Relaxed surfaces of ThYLa2N4 (R-3m)

Miller indices refer to the conventional cell with roughly a = 3.6 Å, c = 35.4 Å. A slab's termination, or an adsorbate's site, needn't be the most stable one. Unless it was free, the lattice is the bulk crystal's, which may come from another functional.

A (01-18) slab (8 La, 16 N, 4 Th and 4 Y atoms), relaxed in r2SCAN:
32
Lattice="3.6524 0 0 0 14.6486 0 0 0 23.5634" pbc="T T F"
La 1.826 5.358 7.922
Th 1.826 9.217 7.861
N 0 7.503 8.046
N 0 10.839 7.974
La 1.826 13.013 7.99
N 0 3.604 8.096
N 0 0.097 8.16
Y 1.826 1.819 8.205
N 1.826 9.1 10.178
N 1.826 5.625 10.408
Th 0 7.352 10.432
Y 0 0.033 10.535
N 1.826 1.738 10.473
La 0 11.1 10.482
N 1.826 12.95 10.452
La 0 3.657 10.553
La 1.826 9.249 13.011
Y 1.826 12.872 13.028
La 1.826 1.805 13.081
Th 1.826 5.554 13.132
N 0 11.167 13.091
N 0 14.604 13.111
N 0 7.28 13.156
N 0 3.805 13.386
Y 0 11.087 15.359
N 1.826 12.809 15.403
N 1.826 5.402 15.517
N 1.826 9.301 15.468
N 1.826 2.067 15.589
La 0 7.547 15.641
La 0 14.54 15.574
Th 0 3.689 15.702

A (01-18) slab with La4N4Y2 beyond the crystal's formula (20 La, 36 N, 8 Th and 10 Y atoms), relaxed in r2SCAN:
74
Lattice="3.6524 0 0 0 29.2971 0 0 0 28.7208" pbc="T T F"
La 0 6.932 7.836
La 0 0.289 8.036
N 1.826 5.336 8.006
N 1.826 1.843 8.157
Y 0 3.587 8.229
N 0 7.522 10.299
Th 1.826 9.351 10.337
N 0 0.024 10.416
N 0 3.506 10.467
La 1.826 5.481 10.534
N 0 10.959 10.542
La 1.826 13.053 10.53
La 1.826 20.007 10.544
Th 1.826 23.819 10.505
Y 1.826 1.81 10.609
La 1.826 27.455 10.597
N 0 18.281 10.747
N 0 22.109 10.682
N 0 25.434 10.672
N 0 14.795 10.755
Y 1.826 16.481 10.812
N 1.826 9.096 12.704
N 1.826 23.713 12.832
Th 0 7.385 12.921
N 1.826 1.73 12.978
La 0 3.639 13.015
La 0 11.116 13.028
N 1.826 12.962 13.021
N 1.826 20.25 13.042
Y 0 0.013 13.081
Y 0 14.677 13.119
N 1.826 16.392 13.07
Th 0 21.98 13.089
N 1.826 27.598 13.074
N 1.826 5.68 13.158
La 0 18.284 13.198
La 0 25.717 13.161
La 1.826 9.27 15.523
La 1.826 1.837 15.559
Th 1.826 5.573 15.632
Y 1.826 12.877 15.601
N 0 21.874 15.563
Y 1.826 27.54 15.639
N 0 29.253 15.647
N 0 7.304 15.678
N 0 11.162 15.65
N 0 14.591 15.7
La 1.826 16.438 15.693
La 1.826 23.914 15.706
N 0 25.824 15.743
Th 1.826 20.169 15.8
N 0 3.841 15.889
N 0 18.458 16.017
Y 0 11.072 17.908
N 1.826 2.119 18.049
N 1.826 5.444 18.039
N 1.826 9.272 17.974
N 1.826 12.759 17.966
La 0 0.099 18.124
Y 0 25.744 18.112
Th 0 3.735 18.216
La 0 7.547 18.177
La 0 14.5 18.191
N 1.826 16.595 18.178
La 0 22.073 18.187
N 1.826 24.047 18.254
N 1.826 27.53 18.305
Th 0 18.202 18.384
N 1.826 20.032 18.422
Y 1.826 23.967 20.492
N 0 25.711 20.564
N 0 22.217 20.715
La 1.826 27.264 20.685
La 1.826 20.622 20.885

A (01-18) slab with La2N2ThY beyond the crystal's formula (20 La, 38 N, 10 Th and 10 Y atoms), relaxed in r2SCAN:
78
Lattice="3.6524 0 0 0 29.2971 0 0 0 26.1495" pbc="T T F"
La 1.826 5.319 7.931
Th 1.826 9.137 7.924
La 1.826 20.141 7.906
Th 1.826 23.919 7.852
N 0 10.848 8.044
La 1.826 12.698 8.025
N 0 18.218 8.035
N 0 22.172 8.007
N 0 25.522 7.981
La 1.826 27.669 8.004
N 0 3.616 8.1
N 0 7.471 8.072
Y 1.826 16.69 8.1
N 0 0.107 8.16
Y 1.826 1.789 8.223
N 1.826 9.062 10.225
N 1.826 23.786 10.165
N 1.826 5.598 10.439
N 1.826 12.899 10.407
N 1.826 16.364 10.36
N 1.826 20.308 10.37
Th 0 22.049 10.417
N 1.826 1.721 10.493
Th 0 7.322 10.489
La 0 18.304 10.531
La 0 25.771 10.52
N 1.826 27.578 10.458
Y 0 0.013 10.577
La 0 3.604 10.586
La 0 11.032 10.598
Y 0 14.644 10.586
N 0 14.569 12.914
N 0 21.932 12.91
N 0 7.226 12.973
La 1.826 16.476 13.018
Th 1.826 20.212 13.03
N 0 29.22 13.016
La 1.826 1.776 13.076
Th 1.826 5.521 13.119
La 1.826 9.256 13.131
Y 1.826 12.866 13.075
La 1.826 23.956 13.073
N 0 25.81 13.133
Y 1.826 27.515 13.075
N 0 3.801 13.239
N 0 11.164 13.235
N 0 18.507 13.176
La 0 7.428 15.619
Y 0 11.088 15.563
La 0 14.701 15.551
La 0 22.129 15.564
Y 0 25.719 15.572
La 0 29.258 15.629
Th 0 3.683 15.733
N 1.826 12.833 15.742
Th 0 18.41 15.66
N 1.826 20.134 15.71
N 1.826 24.012 15.657
N 1.826 27.452 15.692
N 1.826 5.425 15.779
N 1.826 9.368 15.79
N 1.826 16.671 15.924
N 1.826 1.946 15.984
Y 1.826 23.944 17.927
Y 1.826 9.042 18.049
N 0 22.117 18.05
N 0 25.625 17.989
N 0 3.561 18.142
N 0 7.514 18.114
La 1.826 13.034 18.124
N 0 14.884 18.106
N 0 18.261 18.077
La 1.826 27.361 18.145
N 0 0.211 18.169
La 1.826 5.591 18.243
Th 1.826 16.595 18.225
La 1.826 20.414 18.218
Th 1.826 1.813 18.297

A (01-18) slab with La4N4Th2 beyond the crystal's formula (20 La, 36 N, 10 Th and 8 Y atoms), relaxed in r2SCAN:
74
Lattice="3.6524 0 0 0 29.2971 0 0 0 26.1495" pbc="T T F"
La 1.826 20.433 7.737
Th 1.826 24.047 7.825
N 0 22.258 7.898
La 1.826 5.368 8.043
Th 1.826 9.128 8.003
N 0 25.636 7.968
La 1.826 27.761 8.028
N 0 10.834 8.071
La 1.826 12.712 8.056
N 0 0.19 8.223
N 0 3.67 8.22
N 0 7.459 8.22
Y 1.826 1.865 8.311
N 1.826 23.822 10.126
N 1.826 20.284 10.182
N 1.826 9.064 10.292
La 0 18.122 10.288
Th 0 22.044 10.326
N 1.826 12.936 10.418
La 0 25.812 10.511
N 1.826 27.629 10.483
Y 0 0.06 10.633
N 1.826 1.777 10.58
N 1.826 5.642 10.562
Th 0 7.34 10.619
La 0 11.071 10.612
Y 0 14.653 10.631
N 1.826 16.373 10.592
La 0 3.655 10.708
Th 1.826 20.172 12.828
N 0 21.897 12.811
N 0 14.549 12.924
N 0 18.472 12.91
La 1.826 16.462 12.991
La 1.826 23.93 12.98
Y 1.826 12.866 13.075
N 0 25.802 13.095
Y 1.826 27.515 13.075
N 0 29.228 13.055
La 1.826 1.802 13.169
N 0 7.26 13.24
La 1.826 9.271 13.159
N 0 11.184 13.225
N 0 3.836 13.339
Th 1.826 5.561 13.322
La 0 22.077 15.442
Y 0 11.08 15.519
La 0 14.661 15.537
Th 0 18.393 15.53
Y 0 25.673 15.516
N 1.826 9.359 15.558
N 1.826 20.091 15.588
N 1.826 23.955 15.57
La 0 29.218 15.639
N 1.826 12.796 15.731
N 1.826 27.401 15.666
Th 0 3.689 15.824
La 0 7.61 15.861
N 1.826 16.669 15.857
N 1.826 1.91 16.024
N 1.826 5.449 15.968
Y 1.826 23.868 17.838
N 0 18.273 17.93
N 0 22.062 17.929
N 0 25.542 17.927
La 1.826 13.021 18.093
N 0 14.898 18.078
Th 1.826 16.604 18.146
La 1.826 20.364 18.107
La 1.826 27.269 18.122
N 0 0.096 18.181
Th 1.826 1.686 18.325
N 0 3.475 18.251
La 1.826 5.3 18.413

A (01-18) slab with La4N4Th2 beyond the crystal's formula (20 La, 36 N, 10 Th and 8 Y atoms), relaxed in r2SCAN:
74
Lattice="3.6524 0 0 0 29.2971 0 0 0 28.7355" pbc="T T F"
La 1.826 5.769 7.843
Th 1.826 9.333 7.947
N 0 7.6 8.009
N 0 11.055 8.052
La 1.826 12.878 8.054
N 1.826 9.184 10.232
N 1.826 5.628 10.29
La 0 3.459 10.388
Th 0 7.367 10.449
N 1.826 13.064 10.376
La 0 18.216 10.502
Th 0 22.027 10.49
La 0 11.152 10.614
N 1.826 23.63 10.603
La 0 25.806 10.566
N 1.826 1.634 10.667
Y 0 14.744 10.746
N 1.826 20.304 10.707
N 1.826 27.484 10.739
Y 0 29.256 10.737
N 1.826 16.526 10.751
N 0 21.928 12.792
Th 1.826 5.503 12.931
N 0 7.227 12.918
N 0 3.801 13.02
N 0 14.57 13.026
N 0 18.479 13.05
N 0 25.758 13.046
N 0 29.197 13.027
La 1.826 1.822 13.058
La 1.826 9.272 13.066
Th 1.826 20.179 13.087
La 1.826 23.924 13.108
Y 1.826 27.493 13.1
N 0 11.149 13.17
Y 1.826 12.856 13.18
La 1.826 16.475 13.192
La 0 7.436 15.543
Th 0 3.733 15.649
Y 0 11.055 15.555
N 1.826 12.762 15.566
Y 0 25.715 15.635
La 0 29.284 15.627
N 1.826 5.432 15.686
N 1.826 9.341 15.71
La 0 14.639 15.669
N 1.826 20.11 15.716
La 0 22.089 15.678
N 1.826 24.011 15.708
N 1.826 27.45 15.69
N 1.826 16.684 15.817
Th 0 18.408 15.804
N 1.826 1.984 15.943
N 0 3.607 18.029
N 0 7.385 17.984
Y 1.826 9.167 17.99
Y 1.826 23.952 17.998
N 0 25.725 17.996
N 0 0.281 18.133
La 1.826 12.76 18.122
N 0 22.277 18.069
Th 1.826 1.884 18.245
La 1.826 5.695 18.233
La 1.826 27.403 18.169
Th 1.826 16.544 18.287
La 1.826 20.452 18.347
N 0 10.847 18.36
N 0 18.283 18.446
N 0 14.727 18.504
La 0 11.033 20.682
N 1.826 12.856 20.684
N 1.826 16.312 20.727
Th 0 14.579 20.788
La 0 18.142 20.893

A (01-18) slab with La2N2ThY beyond the crystal's formula (10 La, 18 N, 5 Th and 5 Y atoms), relaxed in r2SCAN:
38
Lattice="3.6524 0 0 0 14.6486 0 0 0 26.1495" pbc="T T F"
Th 1.826 9.244 7.946
La 1.826 5.667 7.975
N 0 10.876 8.046
La 1.826 12.85 8.04
N 0 7.516 8.11
N 0 0.075 8.167
Y 1.826 1.535 8.179
N 1.826 9.125 10.243
N 1.826 1.681 10.423
N 1.826 5.683 10.413
La 0 3.665 10.48
Th 0 7.395 10.55
N 1.826 12.888 10.479
La 0 11.08 10.604
Y 0 14.617 10.577
La 1.826 1.818 12.959
N 0 14.566 12.983
N 0 3.793 13.069
Th 1.826 5.542 13.075
N 0 7.291 13.08
Y 1.826 12.866 13.075
La 1.826 9.266 13.191
N 0 11.166 13.166
La 0 0.004 15.545
Th 0 3.689 15.6
Y 0 11.115 15.572
N 1.826 5.401 15.736
La 0 7.419 15.669
N 1.826 9.403 15.726
N 1.826 12.845 15.67
N 1.826 1.959 15.906
N 0 3.568 18.04
Y 1.826 9.548 17.97
N 0 11.009 17.983
N 0 0.208 18.103
La 1.826 12.882 18.11
Th 1.826 1.84 18.203
La 1.826 5.417 18.175
